Relaxed surfaces of TlV3O8 (P21/m)

Miller indices refer to the conventional cell with roughly a = 5.0 Å, b = 8.4 Å, c = 7.7 Å, beta = 96.5°. A slab's termination, or an adsorbate's site, needn't be the most stable one. Unless it was free, the lattice is the bulk crystal's, which may come from another functional.

A (121) slab (64 O, 8 Tl and 24 V atoms), relaxed in r2SCAN+rVV10 with the first 38 atoms held:
96
Lattice="9.6341 0 0 -3.539 11.4337 0 0 0 26.2356" pbc="T T F"
V 8.214 0.031 11.023
O 4.51 3.271 11.255
O 5.419 8.744 11.512
V 1.628 6.382 11.623
O 3.574 6.761 11.638
O 3.355 10.446 11.555
V 2.255 2.84 11.711
O 2.521 4.672 11.744
V 3.84 8.594 11.671
O 2.74 0.988 11.827
V 4.467 5.052 11.758
O 0.676 2.69 11.869
O 1.585 8.163 12.126
V -2.119 11.402 12.358
O -1.554 9.917 12.463
O 9.108 0.003 12.737
O 0.308 5.906 12.67
O 7.649 3.702 12.989
Tl 7.331 7.298 13.039
Tl 5.351 1.431 13.197
O 5.032 5.027 13.247
O 3.574 8.726 13.499
O 2.74 2.823 13.566
O 1.063 10.246 13.772
V 1.628 8.761 13.877
O 1.463 0.567 14.11
O 2.371 6.04 14.367
O 0.308 7.741 14.409
V 8.214 3.678 14.478
O 0.526 4.057 14.492
V 0.793 5.89 14.525
V 8.841 0.135 14.565
O -0.526 1.968 14.598
V 1.42 2.347 14.612
O 5.788 9.717 14.681
O 3.724 11.419 14.723
O -1.463 5.459 14.98
V 4.467 8.698 15.213
O 3.985 9.05 7.305
Tl 1.802 6.734 7.501
O 1.33 3.972 7.639
O 3.626 2.483 7.716
O 4.351 5.564 7.838
O -0.715 8.147 7.76
O 0.775 1.253 7.958
O 7.259 5.975 8.137
V 1.978 2.598 8.151
O -2.955 9.562 8.379
V -2.019 7.782 8.673
V 4.655 9.105 8.736
V 5.658 5.682 8.775
V -2.534 11.195 8.92
O 5.803 3.724 8.99
O 5.59 7.527 8.985
O -0.949 11.18 9
O 4.68 10.856 9.307
V 4.533 2.647 9.432
O 5.124 1.2 9.643
O 3.356 8.613 9.841
O 2.477 2.765 9.856
Tl 0.764 9.552 9.986
O 1.109 6.39 10.109
O -1.501 7.795 10.212
Tl 8.27 4.066 10.375
O 0.562 0.06 10.637
O 5.706 5.58 10.671
O 7.667 1.53 10.951
O 5.015 7.199 15.284
O 6.976 3.149 15.565
O 2.486 8.67 15.598
Tl 4.411 4.664 15.861
O 4.549 0.935 16.023
O 1.939 2.339 16.126
Tl -1.255 10.611 16.25
O 9.326 0.117 16.395
O 0.571 5.964 16.379
O -2.076 7.529 16.592
V -1.485 6.082 16.803
O 4.463 9.307 16.929
O 6.879 5.006 17.246
O 0.457 8.984 17.235
O 7.092 1.203 17.251
V 2.043 8.968 17.316
V 7.023 3.048 17.461
V 4.487 11.058 17.499
V 5.066 0.948 17.563
O 2.463 10.601 17.857
O 5.423 2.755 18.099
V 1.07 6.132 18.084
O 2.273 7.476 18.278
O 8.33 3.166 18.397
O 3.763 0.583 18.476
O -0.578 6.246 18.52
O 1.718 4.758 18.597
Tl 1.246 1.996 18.734
O 5.157 11.113 18.931
